Relaxed point defects in ZnGeO3 (Pnma)

Each is one defect in a periodic cell, named by the atoms that it adds and removes. Nearby atoms may have rearranged, and its site needn't be the most stable one. Unless it was free, the lattice is the bulk crystal's, which may come from another functional.

In in place of one Ge atom (Ge15InO48Zn16, charge -1), loosely relaxed in r2SCAN:
80
Lattice="0 0 9.9839 -10.1456 0 0 -5.0728 -7.3144 4.992" pbc="T T T"
O -7.291 -1.838 1.926
O -2.22 -1.844 1.935
Ge -7.651 -3.625 2.495
Ge -2.575 -3.639 2.494
Zn -10.329 -1.717 2.518
Zn -5.255 -1.734 2.492
O -9.299 -3.257 3.365
O -4.162 -3.166 3.401
O -9.052 -0.504 3.487
O -3.992 -0.496 3.48
O -6.542 -0.456 4.041
O -11.812 -3.287 4.114
O -6.777 -3.164 4.105
O -1.491 -0.513 4.084
O -5.459 -5.318 4.329
O -10.426 -5.497 4.427
Zn -2.773 -1.798 4.92
Ge -10.083 -7.285 4.988
In -5.028 -7.237 4.998
Zn -12.47 -5.361 5.012
Zn -7.433 -5.383 5.004
Ge -10.182 -3.632 4.989
Ge -5.153 -3.597 4.977
Zn -7.836 -1.712 4.953
O -9.861 -1.849 5.584
O -4.804 -1.823 5.577
O -8.414 -6.931 5.846
O -13.351 -6.891 5.907
O -8.682 -4.156 5.955
O -3.647 -4.159 5.966
O -11.231 -4.172 6.502
O -6.156 -4.138 6.524
O -10.89 -6.948 6.665
O -5.942 -6.872 6.797
O -7.273 -1.855 6.875
O -2.297 -1.877 6.851
Ge -12.589 -7.271 7.508
Ge -7.563 -7.27 7.525
Zn -9.942 -5.369 7.468
Zn -4.872 -5.349 7.491
Ge -7.657 -3.62 7.487
Ge -2.586 -3.639 7.481
Zn -10.392 -1.755 7.538
Zn -5.282 -1.759 7.53
O -12.968 -5.479 8.092
O -7.929 -5.48 8.08
O -9.303 -3.289 8.343
O -4.218 -3.254 8.374
O -8.997 -0.595 8.36
O -4.074 -0.441 8.398
O -1.557 -0.59 8.892
O -6.517 -0.493 9.008
O -11.811 -3.271 9.098
O -6.758 -3.235 9.116
O -10.426 -5.503 9.409
O -5.379 -5.487 9.431
Ge -15.187 -7.3 9.989
Ge -10.102 -7.29 9.986
Zn -12.472 -5.4 10.032
Zn -7.401 -5.417 10.01
Ge -10.167 -3.671 9.997
Ge -5.126 -3.626 9.993
Zn -2.713 -1.764 9.978
Zn -7.813 -1.696 9.965
O -4.741 -1.837 10.534
O -9.812 -1.97 10.602
O -13.559 -6.892 10.856
O -8.489 -6.905 10.86
O -8.659 -4.214 10.967
O -3.61 -4.142 10.958
O -11.233 -4.196 11.506
O -6.116 -4.112 11.532
O -11.032 -6.88 11.577
O -5.957 -6.896 11.588
Zn -4.872 -5.413 12.416
Ge -12.624 -7.31 12.458
Ge -7.605 -7.31 12.454
Zn -9.937 -5.414 12.464
O -13.001 -5.503 13.06
O -7.904 -5.488 13.05

In in place of one Ge atom (Ge15InO48Zn16, charge +1), relaxed in r2SCAN:
80
Lattice="0 0 9.9839 -10.1456 0 0 -5.0728 -7.3144 4.992" pbc="T T T"
O -7.377 -1.819 1.866
O -2.242 -1.853 1.974
Ge -7.702 -3.571 2.473
Ge -2.594 -3.633 2.509
Zn -10.386 -1.65 2.529
Zn -5.259 -1.711 2.515
O -9.362 -3.234 3.325
O -4.203 -3.184 3.394
O -9.041 -0.52 3.503
O -3.971 -0.507 3.488
O -6.534 -0.493 4.025
O -11.836 -3.302 4.133
O -6.812 -3.132 4.073
O -1.489 -0.513 4.117
O -5.587 -5.249 4.225
O -10.375 -5.504 4.435
Zn -2.766 -1.807 4.932
Ge -10.024 -7.268 5.031
In -4.844 -6.91 5.012
Zn -12.387 -5.309 5.019
Zn -7.506 -5.345 4.962
Ge -10.192 -3.596 4.986
Ge -5.187 -3.558 4.97
Zn -7.846 -1.706 4.954
O -9.861 -1.829 5.588
O -4.767 -1.805 5.592
O -13.178 -6.934 5.848
O -8.346 -6.934 5.846
O -3.68 -4.182 5.932
O -8.703 -4.128 5.936
O -11.258 -4.172 6.486
O -6.187 -4.16 6.48
O -10.844 -6.963 6.684
O -5.876 -6.915 6.829
O -7.28 -1.844 6.859
O -2.242 -1.837 6.923
Zn -9.929 -5.359 7.43
Ge -12.581 -7.275 7.523
Ge -7.55 -7.259 7.536
Ge -2.623 -3.659 7.454
Ge -7.669 -3.598 7.452
Zn -10.297 -1.719 7.537
Zn -5.239 -1.716 7.547
Zn -4.947 -5.314 7.568
O -13.033 -5.516 8.046
O -7.92 -5.468 8.046
O -9.346 -3.315 8.319
O -4.278 -3.291 8.35
O -8.87 -0.618 8.459
O -3.749 -0.561 8.549
O -6.324 -0.527 8.914
O -11.943 -3.437 9.111
O -6.786 -3.25 9.093
O -10.456 -5.546 9.361
O -5.412 -5.514 9.505
O -0.96 -1.215 9.516
Ge -10.262 -3.779 9.916
Zn -7.71 -1.632 9.891
Ge -15.184 -7.312 9.999
Ge -10.109 -7.296 9.95
Zn -12.57 -5.377 9.993
Zn -7.462 -5.267 9.963
Ge -5.166 -3.609 10
Zn -2.79 -1.861 10.005
O -10.149 -1.949 10.418
O -4.775 -1.841 10.558
O -8.486 -6.821 10.772
O -13.574 -6.879 10.888
O -8.74 -4.054 10.918
O -3.682 -4.149 10.997
O -11.291 -4.223 11.478
O -6.217 -4.131 11.489
O -10.958 -6.909 11.59
O -5.919 -6.994 11.804
Ge -7.671 -7.245 12.294
Zn -4.866 -5.333 12.349
Ge -12.58 -7.291 12.449
Zn -10.005 -5.342 12.473
O -7.976 -5.483 12.99
O -12.994 -5.511 13.085
